Relaxed structures from a DFT study of N on O's site in amorphous In-Ga-Zn oxide (In:Ga:Zn = 4:1:1)

They can include metastable forms and reference structures, such as a clean host or a free molecule. Learned potentials proposed many of the starting structures, and made any amorphous part.

A periodic cell (Ga12In48NO101Zn12, charge -1), relaxed in r2SCAN:
174
Lattice="13.0452 0 0 0 13.0452 0 0 0 13.0452" pbc="T T T"
O 3.305 8.444 0.052
O 9.605 2.463 0.336
O 9.896 5.442 0.318
O 5.387 6.023 0.438
O 0.883 9.703 0.417
Ga 2.548 12.666 0.395
O 0.33 6.877 0.546
O 7.654 8.047 0.495
In 12.661 11.503 0.476
O 7.035 3.449 0.613
O 12.376 4.297 0.577
O 6.072 10 0.717
O 8.565 11.193 0.729
In 6.589 12.136 0.765
O 2.589 1.401 0.914
O 10.9 8.233 0.999
Zn 10.646 0.996 1.273
In 4.115 10.107 1.251
O 12.63 1.658 1.445
O 2.25 4.326 1.36
In 4.331 4.466 1.466
In 11.52 6.216 1.516
In 8.788 4.149 1.6
O 4.569 12.206 1.649
O 7.495 0.822 1.697
Zn 6.498 6.871 1.83
In 1.655 8.084 1.752
O 1.576 12.109 1.935
In 8.016 9.611 1.958
Ga 12.385 3.361 2.233
O 11.961 11.104 2.425
Ga 6.467 2.129 2.539
O 4.756 2.764 2.615
In 1.362 1.063 2.696
O 10.611 3.661 2.66
O 7.92 5.751 2.67
O 2.52 6.53 2.826
O 3.09 9.364 2.822
In 11.349 9.07 2.95
O 12.891 5.272 2.981
O 10.117 0.684 3.105
Ga 1.661 4.836 3.056
Zn 0.965 10.71 3.134
O 7.057 11.239 3.145
O 5.234 5.543 3.204
O 6.909 8.263 3.197
O 0.334 8.761 3.272
O 7.718 3.283 3.373
O 10.761 6.904 3.398
O 0.746 2.958 3.469
O 9.349 9.269 3.57
In 4.519 12.76 3.586
In 8.224 12.914 3.683
O 6.169 0.881 4.026
Ga 6.691 4.779 4.126
In 8.745 7.118 4.058
In 11.38 12.26 4.135
O 0.084 0.303 4.267
O 2.96 0.896 4.302
In 9.733 2.824 4.333
In 3.795 6.501 4.472
In 6.216 9.736 4.503
Zn 3.892 2.868 4.582
O 2.729 4.53 4.564
Ga 3.168 9.548 4.718
O 4.517 11.019 4.739
In 11.935 5.758 4.778
O 11.585 10.189 5.013
N 1.661 10.719 5.009
O 4.737 8.327 5.122
Zn 13.038 2.325 5.221
O 9.536 12.036 5.206
O 8.449 1.429 5.29
O 10.205 4.698 5.311
O 7.275 6.078 5.311
O 5.747 3.568 5.364
O 2.304 8.024 5.614
O 11.165 2.097 5.683
In 0.354 9.159 5.673
In 9.596 9.953 5.669
In 1.593 12.687 5.65
O 12.271 7.441 5.937
In 6.543 1.647 6.019
O 0.029 4.374 6.074
O 9.208 7.831 6.05
O 7.498 10.105 6.094
Zn 4.422 11.729 6.644
O 6.045 12.694 6.59
O 0.919 1.349 6.669
O 3.462 2.878 6.676
In 2.039 4.483 6.691
O 3.878 5.749 6.728
In 9.789 0.807 6.814
In 11.021 3.85 7.091
In 7.525 7.015 7.137
In 3.815 7.838 7.229
Ga 7.296 11.515 7.245
O 11.596 12.852 7.234
In 5.194 4.177 7.436
In 10.845 7.552 7.412
O 4.179 9.963 7.425
O 2.847 12.516 7.492
Zn 2.709 1.507 7.788
O 9.404 2.682 7.803
O 0.186 10.2 7.798
O 6.574 2.567 7.879
O 10.214 9.589 7.934
O 8.538 12.656 7.951
Ga 12.743 1.046 8.131
O 10.254 5.62 8.065
O 5.731 7.704 8.25
O 6.966 5.297 8.388
O 12.165 2.772 8.466
In 2.487 10.509 8.511
In 11.441 11.287 8.621
O 2.34 8.155 8.72
O 12.416 7.259 8.84
O 1.883 4.666 8.872
O 7.187 10.504 8.87
O 8.288 7.728 9.001
In 8.409 3.881 9.124
O 1.366 1.482 9.214
Zn 0.209 8.986 9.243
Zn 5.461 9.504 9.179
O 4.375 3.013 9.261
Ga 8.8 9.485 9.406
Ga 5.898 2.013 9.526
O 5.953 0.214 9.644
In 1.316 6.551 9.732
Ga 6.636 6.782 9.816
O 12.267 12.951 9.751
In 0.387 3.292 10.001
In 11.107 5.931 9.961
O 9.727 11.144 9.983
In 7.871 12.38 9.979
O 4.006 10.418 10.126
O 1.335 10.938 10.19
O 9.972 4.25 10.496
O 5.126 5.684 10.527
In 1.329 12.962 10.534
In 3.42 4.177 10.647
O 7.106 2.946 10.671
O 12.903 5.204 10.825
O 0.815 8.293 10.951
O 5.872 8.309 10.989
In 4.797 12.152 11.077
O 8.983 0.538 11.248
Zn 11.043 0.648 11.193
O 7.72 6.002 11.191
O 10.832 7.412 11.316
O 3.261 0.48 11.377
O 2.584 5.999 11.442
O 8.614 9.245 11.35
O 12.178 2.229 11.488
O 6.698 11.283 11.574
O 1.707 3.266 11.673
In 2.207 9.718 11.7
In 6.378 4.602 11.994
In 4.373 7.094 11.96
O 11.731 10.356 11.965
Ga 6.893 9.409 12.132
In 9.811 11.044 12.14
In 10.864 3.7 12.256
In 9.08 7.195 12.333
O 4.493 3.609 12.443
In 12.325 8.435 12.437
O 5.856 0.704 12.539
In 7.772 1.725 12.52
O 0.85 12.896 12.528
Zn 4.135 1.74 12.708
In 1.12 5.086 12.745
O 3.368 11.206 12.662
Zn 0.689 1.896 12.833
O 10.987 12.733 12.938

A periodic cell (Ga12In48NO101Zn12, charge -1), relaxed in HSE06:
174
Lattice="13.0452 0 0 0 13.0452 0 0 0 13.0452" pbc="T T T"
O 3.309 8.451 0.038
O 9.606 2.467 0.324
O 9.899 5.442 0.341
O 5.385 6.022 0.447
O 0.874 9.696 0.423
Ga 2.509 12.67 0.356
O 7.68 8.053 0.499
In 12.644 11.497 0.476
O 7.066 3.467 0.581
O 12.377 4.298 0.577
O 0.342 6.869 0.553
O 6.073 9.994 0.711
O 8.55 11.169 0.704
In 6.597 12.135 0.766
O 2.577 1.387 0.916
O 10.939 8.218 1.017
In 4.119 10.113 1.238
Zn 10.636 0.995 1.267
O 12.623 1.662 1.44
O 2.269 4.36 1.364
In 4.346 4.462 1.466
In 11.527 6.215 1.522
In 8.788 4.146 1.605
O 7.491 0.816 1.714
O 4.605 12.184 1.663
Zn 6.519 6.872 1.828
In 1.649 8.087 1.759
O 1.55 12.115 1.907
In 8.016 9.611 1.962
Ga 12.376 3.358 2.235
O 11.954 11.093 2.42
Ga 6.472 2.109 2.574
O 4.773 2.765 2.604
In 1.344 1.051 2.688
O 10.598 3.626 2.663
O 7.921 5.743 2.684
O 3.085 9.375 2.8
O 2.491 6.549 2.856
In 11.355 9.061 2.949
O 12.881 5.256 2.99
O 10.111 0.651 3.097
Ga 1.656 4.844 3.056
Zn 0.963 10.71 3.118
O 5.223 5.538 3.217
O 6.921 8.268 3.203
O 7.088 11.223 3.157
O 0.33 8.76 3.27
O 7.714 3.285 3.378
O 10.761 6.887 3.405
O 0.736 2.942 3.462
O 9.36 9.25 3.557
In 4.51 12.752 3.58
In 8.232 12.902 3.688
O 6.159 0.863 4.041
Ga 6.686 4.783 4.131
In 8.749 7.115 4.061
In 11.37 12.246 4.119
O 0.073 0.281 4.258
O 2.949 0.871 4.286
In 9.729 2.833 4.349
In 3.787 6.501 4.47
In 6.216 9.732 4.502
Zn 3.888 2.883 4.582
O 2.72 4.535 4.563
Ga 3.164 9.542 4.701
O 4.521 11.013 4.725
In 11.941 5.761 4.785
O 11.577 10.182 5.008
N 1.658 10.711 4.996
O 4.727 8.327 5.094
Zn 13.031 2.317 5.225
O 9.539 12.025 5.197
O 8.449 1.429 5.291
O 10.23 4.69 5.319
O 7.293 6.07 5.318
O 5.741 3.556 5.365
O 2.308 8.032 5.62
In 9.589 9.945 5.646
In 1.582 12.668 5.63
O 11.153 2.106 5.692
In 0.353 9.167 5.661
O 12.278 7.447 5.933
In 6.542 1.635 6.019
O 0.043 4.38 6.076
O 9.207 7.833 6.055
O 7.502 10.123 6.077
Zn 4.423 11.713 6.629
O 6.041 12.693 6.606
O 0.895 1.304 6.667
O 3.436 2.884 6.685
In 2.04 4.496 6.699
O 3.878 5.748 6.725
In 9.775 0.834 6.83
In 11.028 3.857 7.1
In 7.533 6.997 7.145
In 3.807 7.836 7.225
Ga 7.307 11.524 7.239
O 11.554 12.874 7.262
In 5.184 4.167 7.432
In 10.861 7.567 7.407
O 4.17 9.948 7.415
O 2.839 12.496 7.466
Zn 2.67 1.483 7.753
O 9.406 2.711 7.819
O 0.166 10.22 7.803
O 6.553 2.562 7.857
O 10.21 9.584 7.94
O 8.529 12.676 7.954
Ga 12.728 1.044 8.143
O 10.295 5.639 8.067
O 5.724 7.695 8.239
O 6.975 5.292 8.395
O 12.181 2.78 8.463
In 2.519 10.517 8.523
In 11.43 11.289 8.606
O 2.335 8.155 8.717
O 12.425 7.269 8.843
O 1.881 4.682 8.873
O 7.2 10.515 8.86
O 8.266 7.735 8.997
In 8.426 3.905 9.146
O 1.363 1.476 9.219
Zn 0.245 8.982 9.224
Zn 5.477 9.503 9.171
O 4.408 3.066 9.274
Ga 8.797 9.49 9.4
Ga 5.912 2.036 9.519
O 5.962 0.243 9.674
In 1.325 6.554 9.746
O 12.273 12.94 9.747
Ga 6.632 6.79 9.819
In 0.393 3.299 9.999
In 11.134 5.947 9.961
O 9.729 11.15 9.984
In 7.87 12.387 9.979
O 4.041 10.456 10.103
O 1.371 10.936 10.191
O 9.984 4.288 10.508
O 5.13 5.699 10.547
In 1.321 12.954 10.525
O 7.119 2.965 10.661
In 3.425 4.186 10.661
O 12.918 5.21 10.817
O 0.819 8.297 10.958
O 5.874 8.311 10.999
In 4.804 12.162 11.078
O 8.967 0.558 11.235
Zn 11.039 0.649 11.192
O 7.713 6.008 11.197
O 10.834 7.39 11.344
O 8.616 9.244 11.34
O 3.248 0.456 11.406
O 2.592 5.998 11.448
O 12.165 2.248 11.477
O 6.696 11.289 11.569
O 1.704 3.278 11.668
In 2.184 9.72 11.725
In 6.376 4.607 11.989
In 4.382 7.097 11.973
O 11.718 10.335 11.997
Ga 6.903 9.42 12.129
In 9.81 11.029 12.134
In 10.86 3.709 12.261
In 9.075 7.179 12.328
O 4.5 3.607 12.445
In 12.329 8.422 12.442
In 7.771 1.736 12.513
O 0.817 12.892 12.505
O 5.87 0.705 12.554
Zn 4.142 1.734 12.731
In 1.124 5.087 12.747
O 3.352 11.202 12.67
Zn 0.665 1.897 12.824
O 10.973 12.72 12.929
